Relaxed structures from a DFT study of SiCl2F2 adsorbed on Si-terminated MnP-type RhSi(011) (axes b < a < c)

They can include metastable forms and reference structures, such as a clean host or a free molecule. Learned potentials proposed many of the starting structures, and made any amorphous part.

A slab (Cl2F2Rh48Si49), relaxed in rev-vdW-DF2 with the first 48 atoms held:
101
Lattice="13.2151 0 0 -5.5688 11.9845 0 0 0 25" pbc="T T F"
Si 12.645 1.027 6
Si 5.431 1.414 6
Si 7.949 4.023 6
Si 0.735 4.41 6
Si 3.253 7.019 6
Si 9.255 7.406 6
Si -1.443 10.016 6
Si 4.559 10.403 6
Rh 10.353 0.718 6.726
Rh 1.421 2.201 6.726
Rh 5.657 3.714 6.726
Rh 9.94 5.197 6.726
Rh 0.961 6.71 6.726
Rh 5.244 8.194 6.726
Rh -3.735 9.707 6.726
Rh 0.548 11.19 6.726
Rh 3.475 0.243 6.992
Rh 7.711 1.756 6.992
Rh -1.221 3.239 6.992
Rh 3.015 4.752 6.992
Rh 7.298 6.235 6.992
Rh -1.681 7.748 6.992
Rh 2.602 9.231 6.992
Rh 6.838 10.744 6.992
Si 3.701 2.543 7.718
Si 9.702 2.93 7.718
Si -0.995 5.539 7.718
Si 5.006 5.926 7.718
Si 7.524 8.535 7.718
Si 0.31 8.922 7.718
Si 2.828 11.531 7.718
Si -4.386 11.918 7.718
Si 0.161 2.173 8.795
Si 6.162 2.559 8.795
Si 8.68 5.169 8.795
Si 1.466 5.556 8.795
Si 3.984 8.165 8.795
Si -3.23 8.552 8.795
Si -0.712 11.161 8.795
Si 5.289 11.548 8.795
Rh 6.848 0.35 9.521
Rh 11.084 1.863 9.521
Rh 2.152 3.346 9.521
Rh 6.388 4.859 9.521
Rh -2.544 6.343 9.521
Rh 1.692 7.856 9.521
Rh 5.975 9.339 9.521
Rh -3.004 10.852 9.521
Rh 4.222 1.396 9.731
Rh 8.442 2.919 9.731
Rh -0.473 4.392 9.731
Rh 3.746 5.916 9.731
Rh 8.046 7.388 9.73
Rh -0.951 8.912 9.731
Rh 3.349 10.383 9.729
Rh 7.569 11.909 9.731
Si 9.127 0.705 10.489
Si 1.929 1.085 10.485
Si 4.43 3.705 10.485
Si 10.449 4.081 10.483
Si -0.266 6.702 10.486
Si 5.752 7.077 10.483
Si 8.254 9.697 10.483
Si 1.056 10.073 10.481
Si 5.62 0.479 11.662
Si 11.714 0.808 11.664
Si 0.927 3.473 11.664
Si 7.016 3.801 11.664
Si 9.447 6.471 11.663
Si 2.321 6.798 11.664
Si 4.749 9.467 11.661
Si -2.375 9.795 11.664
Rh 3.322 0.181 12.268
Rh 7.719 1.591 12.268
Rh -1.374 3.179 12.268
Rh 3.022 4.588 12.268
Rh 7.145 6.173 12.264
Rh -1.673 7.585 12.269
Rh 2.45 9.17 12.263
Rh 6.847 10.579 12.265
Rh 0.723 1.18 12.508
Rh 5.023 2.653 12.509
Rh 9.242 4.18 12.504
Rh 0.329 5.65 12.508
Rh 4.546 7.173 12.506
Rh 8.848 8.646 12.508
Rh -0.15 10.167 12.503
Rh 4.153 11.645 12.52
Si 9.943 1.972 13.038
Si 2.72 2.357 13.046
Si 5.25 4.96 13.045
Si -1.976 5.354 13.046
Si 0.555 7.956 13.048
Si 6.545 8.346 13.039
Si -4.142 10.952 13.047
Si 1.842 11.345 13.035
Cl 4.978 10.836 15.776
F 9.454 1.536 16.321
F 2.169 11.622 16.25
Si 9.201 0.025 16.727
Cl 3.744 11.83 18.734

A slab (Cl2F2Rh48Si49), relaxed in rev-vdW-DF2 with the first 48 atoms held:
101
Lattice="13.2151 0 0 -5.5688 11.9845 0 0 0 25" pbc="T T F"
Si 12.645 1.027 6
Si 5.431 1.414 6
Si 7.949 4.023 6
Si 0.735 4.41 6
Si 3.253 7.019 6
Si 9.255 7.406 6
Si -1.443 10.016 6
Si 4.559 10.403 6
Rh 10.353 0.718 6.726
Rh 1.421 2.201 6.726
Rh 5.657 3.714 6.726
Rh 9.94 5.197 6.726
Rh 0.961 6.71 6.726
Rh 5.244 8.194 6.726
Rh -3.735 9.707 6.726
Rh 0.548 11.19 6.726
Rh 3.475 0.243 6.992
Rh 7.711 1.756 6.992
Rh -1.221 3.239 6.992
Rh 3.015 4.752 6.992
Rh 7.298 6.235 6.992
Rh -1.681 7.748 6.992
Rh 2.602 9.231 6.992
Rh 6.838 10.744 6.992
Si 3.701 2.543 7.718
Si 9.702 2.93 7.718
Si -0.995 5.539 7.718
Si 5.006 5.926 7.718
Si 7.524 8.535 7.718
Si 0.31 8.922 7.718
Si 2.828 11.531 7.718
Si -4.386 11.918 7.718
Si 0.161 2.173 8.795
Si 6.162 2.559 8.795
Si 8.68 5.169 8.795
Si 1.466 5.556 8.795
Si 3.984 8.165 8.795
Si -3.23 8.552 8.795
Si -0.712 11.161 8.795
Si 5.289 11.548 8.795
Rh 6.848 0.35 9.521
Rh 11.084 1.863 9.521
Rh 2.152 3.346 9.521
Rh 6.388 4.859 9.521
Rh -2.544 6.343 9.521
Rh 1.692 7.856 9.521
Rh 5.975 9.339 9.521
Rh -3.004 10.852 9.521
Rh 4.222 1.395 9.73
Rh 8.442 2.92 9.728
Rh -0.474 4.392 9.732
Rh 3.746 5.915 9.732
Rh 8.046 7.388 9.73
Rh -0.95 8.912 9.732
Rh 3.35 10.383 9.73
Rh 7.569 11.908 9.73
Si 9.128 0.709 10.479
Si 1.929 1.085 10.484
Si 4.431 3.702 10.489
Si 10.447 4.081 10.489
Si -0.266 6.701 10.485
Si 5.753 7.078 10.483
Si 8.254 9.697 10.485
Si 1.056 10.073 10.485
Si 5.623 0.478 11.662
Si 11.716 0.807 11.662
Si 0.925 3.474 11.662
Si 7.019 3.805 11.661
Si 9.448 6.469 11.664
Si 2.322 6.798 11.664
Si 4.752 9.465 11.663
Si -2.373 9.796 11.665
Rh 3.324 0.183 12.268
Rh 7.721 1.592 12.257
Rh -1.374 3.178 12.27
Rh 3.023 4.587 12.27
Rh 7.147 6.177 12.264
Rh -1.673 7.585 12.269
Rh 2.45 9.169 12.267
Rh 6.847 10.58 12.267
Rh 0.724 1.179 12.507
Rh 5.027 2.655 12.517
Rh 9.243 4.177 12.515
Rh 0.328 5.649 12.508
Rh 4.547 7.175 12.507
Rh 8.848 8.646 12.508
Rh -0.148 10.171 12.509
Rh 4.152 11.64 12.503
Si 9.948 1.96 13.041
Si 2.717 2.359 13.042
Si 5.247 4.965 13.038
Si -1.973 5.354 13.049
Si 0.555 7.956 13.046
Si 6.545 8.35 13.047
Si -4.141 10.952 13.047
Si 1.851 11.345 13.04
Cl 5.574 1.564 15.825
Cl 7.665 4.194 15.849
F 8.501 1.385 16.217
Si 7.288 2.342 16.572
F 7.181 2.409 18.149

A slab (Cl2F2Rh48Si49), relaxed in rev-vdW-DF2 with the first 48 atoms held:
101
Lattice="13.2151 0 0 -5.5688 11.9845 0 0 0 25" pbc="T T F"
Si 12.645 1.027 6
Si 5.431 1.414 6
Si 7.949 4.023 6
Si 0.735 4.41 6
Si 3.253 7.019 6
Si 9.255 7.406 6
Si -1.443 10.016 6
Si 4.559 10.403 6
Rh 10.353 0.718 6.726
Rh 1.421 2.201 6.726
Rh 5.657 3.714 6.726
Rh 9.94 5.197 6.726
Rh 0.961 6.71 6.726
Rh 5.244 8.194 6.726
Rh -3.735 9.707 6.726
Rh 0.548 11.19 6.726
Rh 3.475 0.243 6.992
Rh 7.711 1.756 6.992
Rh -1.221 3.239 6.992
Rh 3.015 4.752 6.992
Rh 7.298 6.235 6.992
Rh -1.681 7.748 6.992
Rh 2.602 9.231 6.992
Rh 6.838 10.744 6.992
Si 3.701 2.543 7.718
Si 9.702 2.93 7.718
Si -0.995 5.539 7.718
Si 5.006 5.926 7.718
Si 7.524 8.535 7.718
Si 0.31 8.922 7.718
Si 2.828 11.531 7.718
Si -4.386 11.918 7.718
Si 0.161 2.173 8.795
Si 6.162 2.559 8.795
Si 8.68 5.169 8.795
Si 1.466 5.556 8.795
Si 3.984 8.165 8.795
Si -3.23 8.552 8.795
Si -0.712 11.161 8.795
Si 5.289 11.548 8.795
Rh 6.848 0.35 9.521
Rh 11.084 1.863 9.521
Rh 2.152 3.346 9.521
Rh 6.388 4.859 9.521
Rh -2.544 6.343 9.521
Rh 1.692 7.856 9.521
Rh 5.975 9.339 9.521
Rh -3.004 10.852 9.521
Rh 4.222 1.396 9.732
Rh 8.442 2.92 9.73
Rh -0.472 4.393 9.729
Rh 3.746 5.916 9.731
Rh 8.046 7.388 9.731
Rh -0.95 8.912 9.731
Rh 3.35 10.384 9.731
Rh 7.568 11.906 9.73
Si 9.126 0.708 10.482
Si 1.926 1.084 10.489
Si 4.43 3.705 10.484
Si 10.449 4.082 10.481
Si -0.265 6.701 10.484
Si 5.753 7.077 10.485
Si 8.254 9.697 10.483
Si 1.057 10.073 10.485
Si 5.622 0.474 11.664
Si 11.717 0.805 11.663
Si 0.928 3.472 11.664
Si 7.019 3.803 11.663
Si 9.447 6.469 11.663
Si 2.323 6.799 11.665
Si 4.751 9.464 11.664
Si -2.372 9.793 11.662
Rh 3.323 0.18 12.271
Rh 7.719 1.59 12.263
Rh -1.374 3.176 12.259
Rh 3.025 4.588 12.268
Rh 7.147 6.173 12.268
Rh -1.672 7.582 12.267
Rh 2.451 9.169 12.268
Rh 6.848 10.58 12.267
Rh 0.727 1.182 12.517
Rh 5.027 2.652 12.505
Rh 9.244 4.176 12.505
Rh 0.329 5.647 12.506
Rh 4.549 7.173 12.507
Rh 8.848 8.643 12.505
Rh -0.148 10.168 12.508
Rh 4.152 11.64 12.506
Si 9.944 1.963 13.034
Si 2.728 2.358 13.041
Si 5.251 4.959 13.045
Si -1.974 5.351 13.042
Si 0.555 7.954 13.047
Si 6.545 8.349 13.046
Si -4.138 10.946 13.042
Si 1.849 11.345 13.047
Cl 0.176 1.417 15.973
F 10.572 2.28 16.143
F -0.91 4.168 16.111
Si -1.21 2.715 16.666
Cl -1.241 2.774 18.685

A slab (Cl2F2Rh48Si49), relaxed in rev-vdW-DF2 with the first 48 atoms held:
101
Lattice="13.2151 0 0 -5.5688 11.9845 0 0 0 25" pbc="T T F"
Si 12.645 1.027 6
Si 5.431 1.414 6
Si 7.949 4.023 6
Si 0.735 4.41 6
Si 3.253 7.019 6
Si 9.255 7.406 6
Si -1.443 10.016 6
Si 4.559 10.403 6
Rh 10.353 0.718 6.726
Rh 1.421 2.201 6.726
Rh 5.657 3.714 6.726
Rh 9.94 5.197 6.726
Rh 0.961 6.71 6.726
Rh 5.244 8.194 6.726
Rh -3.735 9.707 6.726
Rh 0.548 11.19 6.726
Rh 3.475 0.243 6.992
Rh 7.711 1.756 6.992
Rh -1.221 3.239 6.992
Rh 3.015 4.752 6.992
Rh 7.298 6.235 6.992
Rh -1.681 7.748 6.992
Rh 2.602 9.231 6.992
Rh 6.838 10.744 6.992
Si 3.701 2.543 7.718
Si 9.702 2.93 7.718
Si -0.995 5.539 7.718
Si 5.006 5.926 7.718
Si 7.524 8.535 7.718
Si 0.31 8.922 7.718
Si 2.828 11.531 7.718
Si -4.386 11.918 7.718
Si 0.161 2.173 8.795
Si 6.162 2.559 8.795
Si 8.68 5.169 8.795
Si 1.466 5.556 8.795
Si 3.984 8.165 8.795
Si -3.23 8.552 8.795
Si -0.712 11.161 8.795
Si 5.289 11.548 8.795
Rh 6.848 0.35 9.521
Rh 11.084 1.863 9.521
Rh 2.152 3.346 9.521
Rh 6.388 4.859 9.521
Rh -2.544 6.343 9.521
Rh 1.692 7.856 9.521
Rh 5.975 9.339 9.521
Rh -3.004 10.852 9.521
Rh 4.222 1.396 9.731
Rh 8.442 2.92 9.73
Rh -0.473 4.392 9.729
Rh 3.746 5.917 9.731
Rh 8.046 7.388 9.731
Rh -0.95 8.911 9.732
Rh 3.35 10.384 9.731
Rh 7.568 11.907 9.73
Si 9.127 0.709 10.485
Si 1.926 1.084 10.487
Si 4.431 3.706 10.483
Si 10.448 4.082 10.48
Si -0.265 6.7 10.487
Si 5.753 7.077 10.486
Si 8.254 9.697 10.484
Si 1.057 10.073 10.485
Si 5.624 0.475 11.664
Si 11.716 0.807 11.662
Si 0.929 3.475 11.663
Si 7.019 3.805 11.663
Si 9.445 6.471 11.662
Si 2.323 6.799 11.665
Si 4.752 9.466 11.665
Si -2.373 9.792 11.662
Rh 3.323 0.179 12.265
Rh 7.72 1.592 12.266
Rh -1.374 3.179 12.258
Rh 3.026 4.589 12.267
Rh 7.146 6.174 12.269
Rh -1.672 7.583 12.27
Rh 2.451 9.17 12.268
Rh 6.848 10.582 12.268
Rh 0.727 1.184 12.517
Rh 5.029 2.652 12.504
Rh 9.243 4.176 12.505
Rh 0.33 5.649 12.513
Rh 4.549 7.174 12.508
Rh 8.848 8.645 12.508
Rh -0.148 10.168 12.507
Rh 4.154 11.642 12.51
Si 9.945 1.965 13.041
Si 2.732 2.355 13.033
Si 5.251 4.959 13.048
Si -1.979 5.354 13.039
Si 0.555 7.957 13.047
Si 6.545 8.351 13.048
Si -4.137 10.948 13.045
Si 1.849 11.346 13.045
Cl -0.469 1.257 15.857
Cl 0.35 4.513 16.05
F 2.276 2.286 16.183
Si 0.794 2.631 16.637
F 0.749 2.547 18.216

A slab (Cl2F2Rh48Si49), relaxed in rev-vdW-DF2 with the first 48 atoms held:
101
Lattice="13.2151 0 0 -5.5688 11.9845 0 0 0 25" pbc="T T F"
Si 12.645 1.027 6
Si 5.431 1.414 6
Si 7.949 4.023 6
Si 0.735 4.41 6
Si 3.253 7.019 6
Si 9.255 7.406 6
Si -1.443 10.016 6
Si 4.559 10.403 6
Rh 10.353 0.718 6.726
Rh 1.421 2.201 6.726
Rh 5.657 3.714 6.726
Rh 9.94 5.197 6.726
Rh 0.961 6.71 6.726
Rh 5.244 8.194 6.726
Rh -3.735 9.707 6.726
Rh 0.548 11.19 6.726
Rh 3.475 0.243 6.992
Rh 7.711 1.756 6.992
Rh -1.221 3.239 6.992
Rh 3.015 4.752 6.992
Rh 7.298 6.235 6.992
Rh -1.681 7.748 6.992
Rh 2.602 9.231 6.992
Rh 6.838 10.744 6.992
Si 3.701 2.543 7.718
Si 9.702 2.93 7.718
Si -0.995 5.539 7.718
Si 5.006 5.926 7.718
Si 7.524 8.535 7.718
Si 0.31 8.922 7.718
Si 2.828 11.531 7.718
Si -4.386 11.918 7.718
Si 0.161 2.173 8.795
Si 6.162 2.559 8.795
Si 8.68 5.169 8.795
Si 1.466 5.556 8.795
Si 3.984 8.165 8.795
Si -3.23 8.552 8.795
Si -0.712 11.161 8.795
Si 5.289 11.548 8.795
Rh 6.848 0.35 9.521
Rh 11.084 1.863 9.521
Rh 2.152 3.346 9.521
Rh 6.388 4.859 9.521
Rh -2.544 6.343 9.521
Rh 1.692 7.856 9.521
Rh 5.975 9.339 9.521
Rh -3.004 10.852 9.521
Rh 4.222 1.396 9.731
Rh 8.442 2.919 9.732
Rh -0.473 4.392 9.73
Rh 3.746 5.916 9.731
Rh 8.046 7.388 9.73
Rh -0.95 8.912 9.731
Rh 3.349 10.383 9.73
Rh 7.569 11.909 9.729
Si 9.127 0.707 10.489
Si 1.929 1.085 10.486
Si 4.43 3.705 10.485
Si 10.449 4.082 10.484
Si -0.266 6.701 10.485
Si 5.753 7.077 10.484
Si 8.255 9.697 10.481
Si 1.056 10.073 10.483
Si 5.621 0.478 11.662
Si 11.714 0.808 11.663
Si 0.928 3.473 11.664
Si 7.017 3.802 11.664
Si 9.447 6.469 11.664
Si 2.322 6.799 11.664
Si 4.749 9.466 11.661
Si -2.374 9.795 11.664
Rh 3.322 0.181 12.269
Rh 7.719 1.591 12.271
Rh -1.373 3.18 12.265
Rh 3.023 4.588 12.268
Rh 7.145 6.173 12.266
Rh -1.673 7.584 12.267
Rh 2.45 9.17 12.267
Rh 6.847 10.581 12.258
Rh 0.723 1.18 12.508
Rh 5.023 2.653 12.508
Rh 9.243 4.178 12.507
Rh 0.328 5.649 12.507
Rh 4.547 7.174 12.508
Rh 8.847 8.645 12.505
Rh -0.15 10.168 12.506
Rh 4.153 11.642 12.515
Si 9.945 1.968 13.042
Si 2.72 2.357 13.047
Si 5.25 4.959 13.045
Si -1.975 5.353 13.046
Si 0.554 7.955 13.047
Si 6.545 8.349 13.04
Si -4.143 10.951 13.043
Si 1.843 11.347 13.041
F 11.78 0.926 15.711
Cl 4.637 10.406 15.813
F 7.552 10.774 16.169
Si 6.19 11.523 16.475
Cl 6.064 11.871 18.462
